Relaxed structures: P42/mnm MoO2(100) on P63/mmc Ru(10-11)

2 cells of MoO2(100) on 2 of Ru(10-11), with [001] along [1-210]; the film is strained by −0.2% and −0.9% in the plane and +0.3% along its normal. The learned potential PET-MAD placed the film on the substrate, for up to three pairs of terminations. DFT then relaxed up to 6 Å on each side of the interface, with the rest of the substrate held and the rest of the film rigid, and the same atoms of each slab alone.

The interface (10 Mo, 20 O and 24 Ru atoms), relaxed in r2SCAN+rVV10:
54
Lattice="2.6992 0 0 0 9.7305 0 0 0 38.4" pbc="T T F"
Ru 2.698 4.692 7.358
Ru 1.348 9.557 7.358
Ru 1.349 2.472 7.643
Ru 0 7.337 7.643
Ru 2.697 0.918 9.314
Ru 1.348 5.783 9.314
Ru 2.699 3.544 9.619
Ru 1.349 8.409 9.619
Ru 1.349 2.057 11.368
Ru 2.699 6.922 11.368
Ru 1.349 4.677 11.705
Ru 2.699 9.542 11.705
Ru 0.004 3.187 13.401
Ru 1.345 8.052 13.401
Ru 1.351 0.937 13.746
Ru 2.696 5.803 13.746
Ru 1.373 4.312 15.475
Ru 2.675 9.177 15.475
Ru 2.678 2.088 15.782
Ru 1.37 6.953 15.782
Ru 1.267 0.48 17.527
Ru 0.081 5.345 17.526
Ru 1.387 3.17 17.821
Ru 2.66 8.035 17.821
O 0.98 1.654 19.184
O 0.369 6.519 19.184
Mo 2.285 0.257 19.873
Mo 1.764 5.122 19.873
O 0.425 3.997 20.899
O 0.924 8.863 20.9
O 2.049 1.519 21.464
O 2 6.386 21.463
Mo 0.679 2.681 22.364
Mo 0.671 7.547 22.364
O 2.014 3.79 23.439
O 2.035 8.656 23.438
O 0.655 1.383 23.812
O 0.694 6.248 23.812
Mo 2.025 0.281 24.831
Mo 2.025 5.146 24.831
O 0.674 4.111 25.947
O 0.674 8.976 25.947
O 2.024 1.669 26.229
O 2.024 6.534 26.229
Mo 0.673 2.733 27.265
Mo 0.673 7.599 27.265
O 2.025 3.763 28.449
O 2.025 8.628 28.449
O 0.671 1.399 28.803
O 0.671 6.264 28.803
Mo 2.022 0.263 29.704
Mo 2.022 5.129 29.704
O 0.671 0.133 31.049
O 0.671 4.998 31.049

The strained slab of P42/mnm MoO2(100) alone (10 Mo and 20 O atoms), relaxed in r2SCAN+rVV10:
30
Lattice="2.6992 0 0 0 9.7305 0 0 0 25.6" pbc="T T F"
O 0.676 0.628 6.627
O 0.676 5.494 6.626
Mo 2.026 0.258 7.95
Mo 2.026 5.123 7.95
O 0.676 3.852 8.66
O 0.676 8.717 8.66
O 2.025 1.545 9.237
O 2.025 6.41 9.237
Mo 0.676 2.689 10.355
Mo 0.676 7.554 10.355
O 2.025 3.816 11.345
O 2.025 8.681 11.345
O 0.676 1.381 11.726
O 0.676 6.246 11.726
Mo 2.026 0.28 12.794
Mo 2.026 5.145 12.794
O 0.675 4.11 13.911
O 0.675 8.975 13.911
O 2.025 1.668 14.192
O 2.025 6.533 14.192
Mo 0.674 2.733 15.228
Mo 0.674 7.598 15.228
O 2.026 3.763 16.412
O 2.026 8.628 16.412
O 0.672 1.398 16.766
O 0.672 6.263 16.766
Mo 2.023 0.263 17.667
Mo 2.023 5.128 17.667
O 0.672 0.132 19.012
O 0.672 4.998 19.012
